Relaxed surfaces of BiNa3Te3 (P213)

Miller indices refer to the conventional cell with roughly a = 9.7 Å. A slab's termination, or an adsorbate's site, needn't be the most stable one. Unless it was free, the lattice is the bulk crystal's, which may come from another functional.

A (100) slab (8 Bi, 24 Na and 24 Te atoms), relaxed in r2SCAN+rVV10:
56
Lattice="9.4721 0 0 0 9.4721 0 0 0 33.6396" pbc="T T F"
Te 2.589 5.892 7.287
Na 3.654 8.785 7.871
Na 5.461 5.167 8.17
Te 4.805 2.133 8.435
Na 1.776 3.167 8.83
Bi 7.543 1.836 9.309
Te 8.326 4.615 9.532
Te 1.065 9.392 9.595
Bi 1.987 6.601 9.984
Na 7.964 7.796 10.619
Te 4.795 7.155 10.741
Na 3.964 0.731 11.267
Na 5.392 4.049 11.447
Te 7.059 1.234 12.092
Te 2.33 3.546 12.096
Na 0.678 0.641 12.71
Na 8.721 4.007 12.766
Te 9.385 7.052 13.31
Na 3.128 6.368 13.554
Bi 6.597 7.626 14.01
Te 3.55 0.055 14.401
Te 5.895 4.814 14.477
Bi 2.856 2.874 14.903
Na 6.318 1.627 15.286
Te 0.057 2.318 15.599
Na 0.751 8.703 16.05
Na 8.798 5.386 16.146
Te 2.403 5.919 16.829
Te 7.139 8.289 16.81
Na 4.062 8.822 17.494
Na 5.487 5.505 17.59
Te 4.793 2.418 18.041
Na 1.582 3.109 18.353
Bi 7.592 1.862 18.737
Te 8.287 4.681 19.239
Te 1.159 9.394 19.162
Bi 1.861 6.583 19.63
Na 7.864 7.84 20.085
Te 4.649 7.156 20.329
Na 3.985 0.729 20.873
Na 5.414 4.095 20.929
Te 7.066 1.19 21.544
Te 2.323 3.502 21.547
Na 0.656 0.687 22.193
Na 8.7 4.005 22.373
Te 0.059 7.053 22.899
Na 3.228 6.412 23.021
Bi 6.723 7.607 23.655
Te 5.801 4.816 24.045
Te 3.59 0.121 24.108
Bi 2.807 2.9 24.331
Na 6.512 1.569 24.81
Te 0.069 2.603 25.205
Na 0.725 9.042 25.47
Na 8.39 5.423 25.768
Te 7.325 8.316 26.352

A (210) slab (12 Bi, 36 Na and 36 Te atoms), relaxed in r2SCAN+rVV10 with the first 28 atoms held:
84
Lattice="9.4721 0 0 0 21.1802 0 0 0 26.8408" pbc="T T F"
Na 3.968 5.267 11.646
Bi 7.607 7.638 11.687
Te 4.798 8.49 11.871
Bi 1.865 17.329 12.137
Na 0.662 3.94 12.191
Te 7.061 4.822 12.335
Te 7.147 20.705 12.332
Na 0.768 0.344 12.389
Te 3.55 2.184 12.398
Te 5.922 12.697 12.436
Na 1.602 8.441 12.704
Te 4.674 16.965 12.929
Na 4.074 20.292 13.124
Na 7.87 17.66 13.389
Na 3.134 14.11 13.451
Na 8.81 11.479 13.717
Te 9.41 14.805 13.912
Na 6.338 2.149 14.137
Te 8.286 8.406 14.443
Te 1.186 19.073 14.404
Te 2.325 5.768 14.505
Na 5.504 10.246 14.451
Te 2.411 11.065 14.509
Na 5.398 6.65 14.65
Bi 6.601 14.441 14.704
Te 0.062 2.101 14.969
Bi 2.871 2.952 15.154
Na 8.704 5.323 15.195
Bi 7.317 15.924 7.384
Te 4.585 16.599 7.491
Na 4.219 13.441 7.622
Te 3.259 10.462 8.042
Te 7.266 13.133 8.052
Na 0.698 12.271 8.224
Bi 1.385 4.5 8.268
Te 5.735 21.167 8.317
Te 4.186 4.042 8.393
Te 7.241 7.605 8.506
Na 0.571 8.681 8.46
Na 1.697 16.865 8.694
Na 4.221 7.372 8.868
Na 2.96 1.224 9.163
Na 7.285 4.691 9.221
Na 6.237 10.344 9.401
Na 8.577 20.152 9.444
Te 9.452 2.246 9.527
Te 8.213 16.962 9.946
Na 5.322 18.643 10.022
Te 2.341 14.132 10.209
Te 2.233 19.494 10.236
Te 1.358 6.438 10.377
Na 5.376 15.103 10.435
Bi 6.126 1.653 10.574
Te 0.013 10.593 10.845
Bi 2.864 11.259 10.865
Na 8.681 13.837 10.96
Na 3.945 17.934 15.881
Bi 7.6 20.511 15.976
Te 4.749 21.177 15.996
Bi 1.39 8.937 16.267
Na 0.64 16.668 16.406
Te 6.094 4.152 16.464
Te 6.969 12.276 16.605
Te 7.077 17.638 16.632
Na 0.586 13.127 16.818
Te 3.477 14.808 16.895
Te 4.716 8.344 17.314
Na 1.501 0.246 17.44
Na 3.841 11.618 17.396
Na 2.549 5.899 17.62
Na 7.696 9.366 17.677
Na 8.957 3.218 17.973
Na 6.433 14.905 18.147
Te 2.505 2.986 18.334
Na 5.307 1.909 18.381
Te 8.922 6.548 18.447
Te 0.999 10.603 18.524
Bi 6.121 6.09 18.572
Na 5.434 19.5 18.616
Te 7.995 0.128 18.799
Te 2.53 18.637 18.788
Na 8.955 18.329 19.218
Te 9.321 15.171 19.35
Bi 2.581 15.846 19.457

A (111) slab (8 Bi, 24 Na and 24 Te atoms), relaxed in r2SCAN+rVV10 with the first 24 atoms held:
56
Lattice="13.3955 0 0 6.6978 11.6009 0 0 0 24.7918" pbc="T T F"
Bi 13.396 7.734 10.269
Na 12.459 3.326 10.384
Na 17.681 9.127 10.384
Na 10.047 10.749 10.384
Te 10.841 0.545 11.437
Te 1.749 1.94 11.437
Te 7.503 9.116 11.437
Na 15.661 5.175 11.691
Na 10.047 7.052 11.691
Na 14.479 10.975 11.691
Na 6.698 3.867 11.913
Te 12.601 5.326 12.879
Te 15.878 8.25 12.879
Te 11.708 9.626 12.879
Na 4.436 1.306 13.057
Na 10.047 3.188 13.057
Na 5.611 7.106 13.057
Na 0 0 13.46
Te 7.564 1.519 14.194
Te 4.232 4.291 14.194
Te 8.298 5.791 14.194
Bi 14.106 3.457 14.577
Bi 9.336 9.257 14.577
Bi 16.744 10.488 14.577
Te 2.634 0.395 7.4
Te 11.736 2.084 7.4
Te 5.723 9.122 7.4
Na 11.377 5.191 7.772
Na 16.607 7.257 7.772
Na 12.203 10.754 7.772
Na 6.698 3.867 8.514
Te 14.326 5.39 8.793
Te 10.9 8.1 8.793
Te 14.96 9.712 8.793
Na 0 0 9.03
Bi 9.526 1.544 9.046
Bi 3.272 2.579 9.046
Bi 7.295 7.478 9.046
Te 5.812 1.415 10.084
Te 9.264 4.325 10.084
Te 5.017 5.86 10.084
Na 13.396 7.734 14.836
Te 2.622 0.472 15.604
Te 11.676 2.035 15.604
Bi 6.698 3.867 15.581
Te 5.795 9.094 15.604
Na 11.24 5.295 15.822
Na 16.586 7.087 15.822
Na 12.361 10.82 15.822
Na 9.069 1.134 16.922
Na 3.145 3.18 16.922
Te 14.321 5.206 16.917
Na 7.879 7.287 16.922
Te 10.744 8.196 16.917
Te 15.122 9.799 16.917
Na 0 0 17.067

A (221) slab (16 Bi, 48 Na and 48 Te atoms), relaxed in r2SCAN+rVV10 with the first 54 atoms held:
112
Lattice="13.3955 0 0 6.6978 20.0933 0 0 0 29.3585" pbc="T T F"
Te 10.841 3.684 11.652
Te 12.601 8.677 11.738
Bi 13.396 19.214 11.729
Bi 16.744 14.106 11.967
Te 18.432 17.329 12.006
Na 7.781 2.626 12.214
Bi 9.336 12.922 12.302
Te 9.241 15.858 12.422
Te 0.805 0.769 12.476
Na 10.047 6.668 12.491
Te 8.298 9.482 12.877
Na 4.436 4.857 13.003
Na 13.396 11.525 12.961
Na 12.459 15.004 13.038
Te 5.815 13.09 13.205
Te 4.232 8.038 13.285
Na 10.047 18.944 13.282
Te 5.01 1.651 13.725
Na 13.396 3.71 13.747
Na 15.661 17.138 13.793
Bi 14.106 7.34 13.881
Te 7.564 5.372 14.039
Te 9.18 0.327 14.099
Na 16.744 10.983 14.175
Te 15.144 13.956 14.43
Na 6.698 15.94 14.363
Na 10.983 9.422 14.617
Na 19.007 19.369 14.582
Te 10.841 12.614 14.809
Bi 6.698 8.051 14.886
Te 12.601 17.607 14.895
Bi 10.047 2.943 15.125
Te 11.735 6.166 15.163
Na 7.781 11.557 15.372
Bi 2.638 1.759 15.46
Te 2.544 4.695 15.579
Te 14.201 9.699 15.634
Na 10.047 15.599 15.648
Te 8.298 18.412 16.034
Na 6.698 0.362 16.119
Na 5.761 3.841 16.196
Na 17.831 13.787 16.16
Te 12.513 1.927 16.362
Na 3.349 7.781 16.44
Te 17.627 16.969 16.442
Te 5.01 10.582 16.882
Na 13.396 12.64 16.904
Na 8.963 5.975 16.95
Bi 14.106 16.271 17.038
Te 7.564 14.302 17.196
Te 9.18 9.258 17.257
Na 16.744 19.914 17.333
Na 13.396 4.777 17.52
Te 8.447 2.793 17.587
Te 11.837 4.363 7.431
Te 2.566 2.384 7.926
Na 5.492 1.39 8.496
Te 19.11 19.824 8.577
Bi 3.342 4.92 8.804
Bi 9.536 4.338 9.009
Te 9.126 7.178 9.422
Na 13.284 2.648 9.536
Na 16.583 18.1 9.451
Te 8.209 0.605 9.782
Na 12.315 6.187 9.844
Na 10.396 9.886 9.977
Na 11.383 16.01 9.97
Te 5.765 4.161 10.136
Te 10.905 19.089 10.194
Te 11.491 12.777 10.436
Bi 7.319 18.688 10.566
Na 15.527 8.38 10.804
Te 16.001 11.531 10.903
Te 14.322 16.474 10.937
Na 3.309 2.008 11.003
Na 6.714 15.06 10.972
Te 15.047 5.213 11.21
Na 6.78 6.845 11.282
Na 10.955 0.596 11.373
Na 5.512 10.465 11.662
Na 11.207 18.309 17.721
Na 12.42 8.206 17.756
Bi 6.715 16.94 17.889
Te 4.106 1.278 17.971
Te 5.87 6.412 17.998
Na 1.15 0.713 18.365
Bi 10.13 11.752 18.38
Te 11.722 15.136 18.384
Bi 16.074 10.74 18.662
Te 16.025 13.712 18.796
Te 14.357 18.587 18.895
Na 3.44 4.189 19.092
Na 11.109 2.995 19.15
Na 6.66 9.201 19.307
Na 5.741 12.504 19.399
Na 16.579 16.624 19.426
Te 15.195 6.977 19.451
Te 10.998 6.046 19.622
Te 12.589 10.755 19.71
Na 6.517 1.599 19.842
Na 9.107 14.664 19.909
Bi 7.458 5.386 20.317
Na 13.437 13.586 20.414
Te 13.955 2.848 20.488
Na 9.927 8.893 20.625
Te 8.503 11.855 20.769
Na 4.535 7.067 21.117
Bi 13.348 5.524 21.157
Te 4.055 10.355 21.152
Na 14.648 9.239 21.474
Te 5.354 3.874 21.55
Te 7.451 7.703 21.965

A (201) slab (12 Bi, 36 Na and 36 Te atoms), relaxed in r2SCAN+rVV10 with the first 46 atoms held:
84
Lattice="9.4721 0 0 0 21.1802 0 0 0 29.6811" pbc="T T F"
Te 0.062 8.964 11.642
Te 9.41 14.257 11.646
Te 8.286 0.984 11.674
Te 5.922 11.686 11.73
Na 3.134 13.424 11.695
Na 4.074 5.465 11.96
Te 7.061 18.033 12.138
Bi 6.601 14.441 12.498
Na 0.662 17.24 12.552
Bi 1.865 2.503 12.947
Na 5.398 20.884 12.893
Te 2.325 20.092 13.307
Na 8.81 11.479 13.485
Te 1.186 5.259 13.715
Te 4.674 2.687 13.799
Na 7.87 3.52 13.751
Te 4.798 7.98 13.803
Te 3.55 15.96 13.771
Na 8.704 20.149 14.125
Bi 7.607 7.188 14.166
Te 2.411 11.623 14.368
Na 1.602 8.441 14.498
Na 5.504 10.934 14.813
Na 0.768 14.482 14.869
Na 6.338 16.975 15.183
Te 7.147 13.793 15.313
Bi 2.871 18.228 15.515
Na 3.968 5.267 15.556
Na 3.134 0.716 15.931
Te 9.41 1.549 15.882
Te 8.286 9.456 15.91
Te 0.062 17.436 15.878
Te 5.922 20.158 15.966
Na 4.074 13.938 16.196
Te 7.061 5.325 16.374
Bi 6.601 1.733 16.734
Na 0.662 4.532 16.788
Na 5.398 8.176 17.129
Bi 1.865 10.975 17.183
Te 2.325 7.383 17.543
Na 8.81 19.951 17.721
Te 3.55 3.252 18.007
Te 4.674 11.159 18.035
Na 7.87 11.992 17.987
Te 1.186 13.731 17.951
Te 4.798 16.452 18.039
Te 5.999 3.611 7.498
Te 0.215 6.037 7.495
Na 3.195 4.98 7.806
Na 1.342 8.832 8.145
Bi 6.944 6.132 8.375
Te 2.21 11.697 9.07
Na 8.77 3.255 9.165
Te 3.802 7.575 9.559
Te 4.669 20.635 9.577
Bi 7.365 19.94 10.014
Te 2.306 3.112 10.142
Na 8.753 11.731 10.093
Na 1.708 0.124 10.448
Na 5.447 2.5 10.417
Na 0.827 6.099 10.641
Na 6.367 8.495 11.085
Te 7.189 5.309 11.206
Bi 2.868 9.868 11.165
Na 4.106 18.129 11.506
Na 8.842 7.287 18.175
Bi 7.604 15.548 18.516
Te 2.453 20.107 18.475
Na 1.631 16.921 18.596
Na 5.563 19.317 19.04
Na 6.444 4.112 19.233
Na 0.711 1.736 19.264
Te 7.042 1.124 19.539
Na 4.017 13.686 19.588
Bi 2.629 5.476 19.667
Te 9.405 4.781 20.104
Te 8.538 17.842 20.122
Na 4.034 0.981 20.516
Te 6.946 13.719 20.611
Bi 2.208 19.284 21.306
Na 6.078 16.584 21.536
Na 7.931 20.437 21.875
Te 1.263 0.625 22.183
Te 4.951 19.38 22.186

A (221) slab (16 Bi, 48 Na and 48 Te atoms), relaxed in r2SCAN+rVV10 with the first 50 atoms held:
112
Lattice="13.3955 0 0 6.6978 20.0933 0 0 0 28.9839" pbc="T T F"
Te 18.432 17.329 11.631
Na 7.781 2.626 11.84
Bi 9.336 12.922 11.928
Te 9.241 15.858 12.047
Te 0.805 0.769 12.102
Na 10.047 6.668 12.116
Te 8.298 9.482 12.502
Na 4.436 4.857 12.628
Na 13.396 11.525 12.587
Na 12.459 15.004 12.664
Te 5.815 13.09 12.83
Te 4.232 8.038 12.91
Na 10.047 18.944 12.908
Te 5.01 1.651 13.35
Na 13.396 3.71 13.372
Na 15.661 17.138 13.418
Bi 14.106 7.34 13.506
Te 9.18 0.327 13.725
Te 7.564 5.372 13.665
Na 16.744 10.983 13.801
Na 6.698 15.94 13.988
Te 15.144 13.956 14.055
Na 10.983 9.422 14.242
Na 19.007 19.369 14.207
Te 10.841 12.614 14.435
Bi 6.698 8.051 14.512
Te 12.601 17.607 14.52
Bi 10.047 2.943 14.75
Te 11.735 6.166 14.788
Na 7.781 11.557 14.997
Bi 2.638 1.759 15.085
Te 2.544 4.695 15.204
Te 14.201 9.699 15.259
Na 10.047 15.599 15.273
Na 6.698 0.362 15.744
Te 8.298 18.412 15.659
Na 5.761 3.841 15.821
Na 17.831 13.787 15.786
Te 12.513 1.927 15.987
Na 3.349 7.781 16.065
Te 17.627 16.969 16.068
Te 5.01 10.582 16.507
Na 13.396 12.64 16.53
Na 8.963 5.975 16.576
Bi 14.106 16.271 16.664
Te 7.564 14.302 16.822
Te 9.18 9.258 16.882
Na 16.744 19.914 16.958
Na 13.396 4.777 17.146
Te 8.447 2.793 17.212
Te 2.655 2.295 7.429
Bi 3.447 4.873 8.124
Na 13.362 18.279 8.061
Te 19.077 19.873 8.154
Na 5.512 1.54 8.29
Bi 8.847 4.302 8.746
Te 9.2 7.104 8.683
Na 16.766 18.06 9.2
Te 8.215 0.533 9.289
Na 13.49 2.441 9.336
Na 12.217 6.236 9.511
Na 11.184 15.84 9.714
Te 10.903 19.088 9.7
Te 5.929 4.312 9.763
Na 10.216 9.877 9.993
Te 11.471 12.723 10.005
Bi 7.252 18.681 10.195
Te 1.781 5.176 10.447
Te 15.979 11.441 10.416
Te 14.244 16.485 10.372
Na 15.609 8.39 10.53
Na 6.694 15.006 10.646
Na 3.29 1.953 10.71
Te 10.774 3.76 10.852
Na 6.865 7.056 10.994
Na 10.938 0.582 11.059
Te 12.65 8.642 11.32
Na 5.493 10.486 11.328
Bi 13.346 19.143 11.426
Bi 16.667 13.943 11.598
Te 5.876 6.508 17.446
Na 11.105 18.295 17.352
Na 12.362 8.227 17.46
Te 4.062 1.382 17.552
Bi 6.539 17.248 17.708
Te 11.702 15.126 17.831
Bi 10.008 11.928 17.945
Na 1.078 0.574 18.236
Bi 16.016 10.972 18.296
Te 16.048 13.903 18.311
Te 14.173 18.65 18.371
Na 3.46 4.412 18.61
Na 6.678 9.412 18.915
Na 5.76 12.742 18.95
Na 11.339 2.544 19.027
Te 15.179 7.26 19.012
Te 12.535 10.829 19.104
Te 11.007 5.827 19.207
Na 16.603 17.036 19.352
Na 6.512 1.505 19.497
Na 9.094 14.778 19.528
Te 18.756 19.309 19.518
Bi 7.538 5.528 19.8
Te 14.3 3.131 19.995
Na 10 8.942 20.125
Te 8.488 11.894 20.371
Bi 13.437 5.698 20.727
Na 4.518 7.295 20.672
Te 4.065 10.567 20.733
Te 5.455 3.977 20.986
Na 14.56 9.642 21.073
Te 7.473 7.789 21.489

A (221) slab (16 Bi, 48 Na and 48 Te atoms), relaxed in r2SCAN+rVV10 with the first 50 atoms held:
112
Lattice="13.3955 0 0 6.6978 20.0933 0 0 0 28.9839" pbc="T T F"
Te 18.432 17.329 11.631
Na 7.781 2.626 11.84
Bi 9.336 12.922 11.928
Te 9.241 15.858 12.047
Te 0.805 0.769 12.102
Na 10.047 6.668 12.116
Te 8.298 9.482 12.502
Na 4.436 4.857 12.628
Na 13.396 11.525 12.587
Na 12.459 15.004 12.664
Te 5.815 13.09 12.83
Te 4.232 8.038 12.91
Na 10.047 18.944 12.908
Te 5.01 1.651 13.35
Na 13.396 3.71 13.372
Na 15.661 17.138 13.418
Bi 14.106 7.34 13.506
Te 9.18 0.327 13.725
Te 7.564 5.372 13.665
Na 16.744 10.983 13.801
Na 6.698 15.94 13.988
Te 15.144 13.956 14.055
Na 10.983 9.422 14.242
Na 19.007 19.369 14.207
Te 10.841 12.614 14.435
Bi 6.698 8.051 14.512
Te 12.601 17.607 14.52
Bi 10.047 2.943 14.75
Te 11.735 6.166 14.788
Na 7.781 11.557 14.997
Bi 2.638 1.759 15.085
Te 2.544 4.695 15.204
Te 14.201 9.699 15.259
Na 10.047 15.599 15.273
Na 6.698 0.362 15.744
Te 8.298 18.412 15.659
Na 5.761 3.841 15.821
Na 17.831 13.787 15.786
Te 12.513 1.927 15.987
Na 3.349 7.781 16.065
Te 17.627 16.969 16.068
Te 5.01 10.582 16.507
Na 13.396 12.64 16.53
Na 8.963 5.975 16.576
Bi 14.106 16.271 16.664
Te 7.564 14.302 16.822
Te 9.18 9.258 16.882
Na 16.744 19.914 16.958
Na 13.396 4.777 17.146
Te 8.447 2.793 17.212
Te 2.614 2.309 7.449
Na 13.358 18.288 8.053
Bi 3.384 4.89 8.171
Te 19.063 19.878 8.158
Na 5.494 1.561 8.269
Te 9.228 7.082 8.726
Bi 8.88 4.273 8.814
Na 16.761 18.062 9.203
Te 8.208 0.539 9.291
Na 13.469 2.45 9.354
Na 12.228 6.221 9.545
Te 5.91 4.318 9.724
Na 11.181 15.84 9.711
Te 10.902 19.092 9.689
Na 10.219 9.868 9.98
Te 11.47 12.72 10.008
Bi 7.246 18.687 10.19
Te 15.978 11.44 10.422
Te 14.239 16.487 10.366
Te 1.739 5.157 10.519
Na 15.603 8.379 10.527
Na 6.695 15.009 10.643
Na 3.286 1.974 10.703
Te 10.824 3.742 10.922
Na 6.872 7.037 10.979
Na 10.938 0.58 11.065
Te 12.651 8.656 11.333
Na 5.494 10.483 11.326
Bi 13.34 19.147 11.41
Bi 16.668 13.944 11.598
Na 12.358 8.227 17.45
Na 11.106 18.295 17.35
Te 5.873 6.508 17.459
Te 4.058 1.381 17.557
Bi 6.537 17.257 17.71
Te 11.704 15.121 17.837
Bi 10.002 11.929 17.94
Na 1.074 0.576 18.231
Bi 16.02 10.965 18.295
Te 16.048 13.894 18.316
Te 14.175 18.648 18.374
Na 3.455 4.412 18.599
Na 6.677 9.414 18.912
Na 5.753 12.744 18.949
Na 11.339 2.548 19.02
Te 15.168 7.264 19.012
Te 12.527 10.831 19.105
Te 11.001 5.829 19.215
Na 16.608 17.037 19.345
Na 6.515 1.502 19.485
Na 9.097 14.78 19.527
Te 18.756 19.316 19.521
Bi 7.534 5.527 19.8
Te 14.303 3.137 19.997
Na 9.998 8.94 20.119
Te 8.48 11.894 20.368
Bi 13.433 5.7 20.732
Na 4.509 7.281 20.661
Te 4.068 10.555 20.736
Te 5.451 3.976 20.986
Na 14.554 9.641 21.071
Te 7.463 7.792 21.493

A (111) slab (8 Bi, 24 Na and 24 Te atoms), relaxed in r2SCAN+rVV10 with the first 21 atoms held:
56
Lattice="13.3955 0 0 6.6978 11.6009 0 0 0 25.535" pbc="T T F"
Te 12.513 5.306 10.988
Te 15.939 8.183 10.988
Te 11.735 9.712 10.988
Bi 0 0 11.235
Na 4.286 1.393 11.349
Na 10.047 3.015 11.349
Na 5.761 7.193 11.349
Te 7.503 1.382 12.403
Te 4.143 4.412 12.403
Te 8.447 5.807 12.403
Na 14.479 3.241 12.656
Na 8.963 9.042 12.656
Na 16.744 10.919 12.656
Na 13.396 7.734 12.879
Te 2.483 0.516 13.844
Te 11.708 1.892 13.844
Te 5.903 9.193 13.844
Na 11.133 5.173 14.022
Na 16.744 7.055 14.022
Na 12.309 10.973 14.022
Na 6.698 3.867 14.426
Na 0 0 7.788
Te 5.714 1.45 8.337
Te 9.282 4.224 8.337
Te 5.097 5.927 8.337
Na 12.154 3.22 8.808
Na 17.925 8.916 8.808
Na 10.107 11.066 8.808
Na 13.396 7.734 9.42
Te 10.946 0.382 9.602
Te 1.555 1.93 9.602
Te 7.592 9.289 9.602
Bi 16.274 5.397 9.993
Bi 9.933 6.41 9.993
Bi 13.98 11.395 9.993
Na 6.698 3.867 10.103
Te 14.155 5.336 15.318
Te 10.939 8.275 15.318
Te 15.092 9.59 15.318
Bi 9.376 1.637 15.628
Bi 3.427 2.663 15.628
Bi 7.29 7.301 15.628
Na 0 0 15.831
Te 5.852 1.304 16.461
Te 9.34 4.416 16.461
Te 4.901 5.881 16.461
Bi 13.396 7.734 16.656
Na 12.372 3.139 16.861
Na 17.886 9.144 16.861
Na 9.929 10.918 16.861
Te 10.815 0.534 17.902
Te 1.753 1.967 17.902
Te 7.525 9.099 17.902
Na 15.901 4.889 18.016
Na 9.679 6.987 18.016
Na 14.607 11.326 18.016

A (301) slab (16 Bi, 48 Na and 48 Te atoms), relaxed in r2SCAN+rVV10 with the first 62 atoms held:
112
Lattice="9.4721 0 0 0 29.9533 0 0 0 30.5689" pbc="T T F"
Na 4.074 6.651 11.959
Na 8.704 21.493 12.026
Te 8.286 2.174 12.31
Te 3.55 17.296 12.268
Na 8.81 12.819 12.619
Na 3.968 27.93 12.552
Bi 1.865 3.857 13.356
Te 4.798 9.401 13.428
Te 9.41 24.296 13.401
Te 7.061 28.103 13.354
Te 2.411 13.087 13.472
Na 6.338 18.5 13.523
Na 0.768 15.988 13.564
Na 3.134 23.478 13.566
Na 5.398 1.079 13.698
Te 1.186 6.694 13.726
Bi 2.871 19.788 13.674
Te 5.922 21.762 13.847
Bi 7.607 8.668 13.9
Na 0.662 27.377 13.876
Na 7.87 4.978 14.007
Na 5.504 12.467 14.01
Na 1.602 9.955 14.051
Te 7.147 15.369 14.102
Te 0.062 19.055 14.146
Te 2.325 0.353 14.22
Te 4.674 4.16 14.173
Bi 6.601 24.598 14.218
Na 8.704 0.526 15.022
Na 4.074 15.637 14.955
Te 8.286 11.16 15.306
Te 3.55 26.282 15.263
Na 3.968 6.963 15.547
Na 8.81 21.805 15.614
Te 7.061 7.136 16.349
Te 9.41 3.328 16.396
Bi 1.865 12.843 16.351
Te 4.798 18.387 16.423
Te 2.411 22.073 16.467
Na 6.338 27.486 16.518
Na 3.134 2.511 16.562
Na 0.768 24.974 16.559
Na 5.398 10.065 16.693
Te 1.186 15.68 16.722
Bi 2.871 28.774 16.669
Te 5.922 0.794 16.843
Na 0.662 6.41 16.871
Bi 7.607 17.654 16.895
Na 7.87 13.964 17.003
Na 1.602 18.941 17.046
Na 5.504 21.453 17.005
Te 7.147 24.355 17.097
Te 0.062 28.041 17.141
Bi 6.601 3.631 17.213
Te 2.325 9.339 17.215
Te 4.674 13.146 17.168
Na 4.074 24.623 17.95
Na 8.704 9.512 18.017
Te 3.55 5.315 18.259
Te 8.286 20.146 18.301
Na 3.968 15.949 18.543
Na 8.81 0.838 18.61
Te 0.158 6.565 7.458
Na 1.213 9.437 7.698
Te 5.952 4.179 7.81
Na 3.15 5.583 7.92
Te 2.088 12.39 8.183
Bi 6.895 6.799 8.319
Na 8.682 12.815 9.192
Te 3.708 8.41 9.288
Na 8.735 4.069 9.516
Te 4.646 0.304 10.43
Te 9.345 15.636 10.373
Te 2.284 4.065 10.493
Bi 2.721 10.889 10.532
Na 2.888 14.508 10.464
Na 0.784 7.107 10.57
Na 6.258 9.571 10.646
Te 5.832 12.876 10.699
Na 5.411 3.476 10.851
Na 1.121 18.476 10.853
Bi 7.354 29.685 10.987
Te 9.375 10.109 11.093
Na 1.716 1.151 11.228
Te 7.153 6.396 11.234
Bi 6.601 15.607 11.282
Te 2.257 21.363 11.319
Te 2.417 1.093 19.335
Na 6.452 6.337 19.341
Te 6.993 16.079 19.25
Bi 1.865 21.835 19.286
Te 4.639 27.333 19.476
Bi 2.618 7.756 19.582
Na 0.675 4.013 19.718
Na 5.857 18.966 19.715
Te 1.096 24.566 19.87
Na 1.522 27.871 19.923
Na 5.52 0.382 19.999
Bi 7.457 26.553 20.037
Te 7.02 3.423 20.076
Te 9.382 7.184 20.139
Na 7.625 22.934 20.105
Te 4.609 21.805 20.196
Na 3.999 3.42 21.052
Te 8.444 29.031 21.281
Na 3.946 24.626 21.377
Bi 2.159 0.689 22.25
Te 6.824 25.052 22.386
Na 7.886 1.906 22.649
Te 1.216 3.309 22.759
Na 5.949 28.004 22.871
Te 4.894 0.923 23.111

A (311) slab (16 Bi, 48 Na and 48 Te atoms), relaxed in r2SCAN+rVV10 with the first 57 atoms held:
112
Lattice="13.3955 0 0 6.6978 22.214 0 0 0 29.0337" pbc="T T F"
Te 8.298 10.084 11.639
Te 15.878 12.872 11.705
Na 8.963 4.722 12.013
Bi 6.698 7.649 12.036
Na 14.479 15.829 12.013
Na 3.349 2.32 12.224
Te 0.866 0.308 12.392
Te 11.708 14.07 12.383
Te 17.539 16.972 12.369
Na 10.983 8.805 12.821
Na 19.157 19.912 12.821
Na 3.349 6.356 12.938
Te 15.939 20.952 12.995
Te 5.903 4.269 13.122
Te 8.447 18.186 13.056
Na 13.396 11.461 13.151
Na 3.349 10.217 13.62
Te 5.037 0.068 13.748
Bi 7.409 1.805 13.68
Te 14.201 8.277 13.734
Bi 9.336 12.912 13.68
Te 10.929 2.72 13.757
Na 6.698 15.502 13.862
Na 12.309 5.731 14.153
Na 11.133 16.838 14.153
Bi 16.744 13.984 14.286
Te 5.815 12.389 14.434
Na 13.396 19.63 14.419
Te 1.6 4.026 14.495
Te 9.18 6.813 14.561
Bi 13.396 1.591 14.892
Na 7.781 9.771 14.869
Na 8.963 20.878 14.869
Na 16.744 18.476 15.08
Te 5.01 8.011 15.239
Te 10.841 10.914 15.225
Te 14.262 16.463 15.248
Na 4.286 2.747 15.677
Na 12.459 13.854 15.677
Na 10.047 0.297 15.793
Te 15.144 12.128 15.912
Te 9.241 14.893 15.851
Na 6.698 5.403 16.007
Te 19.299 20.424 15.978
Na 10.047 4.159 16.476
Bi 2.638 6.854 16.536
Bi 7.409 17.961 16.536
Te 7.503 2.219 16.589
Te 5.037 16.224 16.603
Te 10.929 18.875 16.613
Na 13.396 9.444 16.718
Na 4.436 10.779 17.009
Na 12.309 21.886 17.009
Bi 10.047 7.925 17.142
Te 12.513 6.331 17.29
Na 6.698 13.571 17.275
Te 14.995 20.181 17.351
Te 5.117 16.215 7.66
Bi 6.865 14.06 7.886
Te 5.135 11.773 8.12
Te 9.34 18.389 8.653
Na 6.367 9.058 8.784
Na 15.782 10.921 9.31
Te 7.692 6.374 9.634
Na 10.198 8.127 9.613
Te 18.613 20.317 9.624
Na 6.705 17.514 10.02
Te 12.65 10.224 10.063
Na 17.73 14.692 10.115
Na 10.127 12.293 10.299
Na 10.146 16.219 10.698
Bi 16.369 19.075 10.721
Te 7.657 14.298 10.787
Te 11.914 5.883 10.895
Bi 14.05 7.834 10.882
Te 4.113 8.6 10.909
Bi 9.993 19.645 11.035
Na 5.682 11.738 11.246
Na 13.321 21.175 11.361
Na 11.254 0.489 11.47
Te 12.576 18.301 11.645
Na 13.33 3.381 11.845
Te 2.471 0.72 17.333
Bi 13.411 17.823 17.608
Na 1.162 3.746 17.665
Na 16.139 14.392 17.718
Na 9.764 12.288 17.785
Te 11.827 2.071 18.077
Te 4.1 4.807 18.114
Te 7.425 10.328 18.077
Na 17.848 19.012 18.474
Na 5.532 7.704 18.562
Te 15.882 8.884 18.551
Na 9.734 16.393 18.582
Te 8.384 6.169 18.713
Na 6.64 21.652 18.937
Te 7.543 18.411 19.421
Na 9.902 20.516 19.414
Bi 9.501 0.989 19.505
Na 6.858 3.5 19.702
Na 10.981 4.814 19.7
Te 4.603 13.157 19.815
Bi 3.184 1.746 20.01
Te 5.753 0.42 20.096
Na 6.39 15.64 20.114
Te 9.014 13.906 20.296
Bi 7.027 11.83 20.505
Na 14.477 20.44 20.595
Te 17.434 20.929 20.889
Te 1.582 0.032 21.589
Te 9.47 2.902 21.615
Na 12.149 1.281 21.898
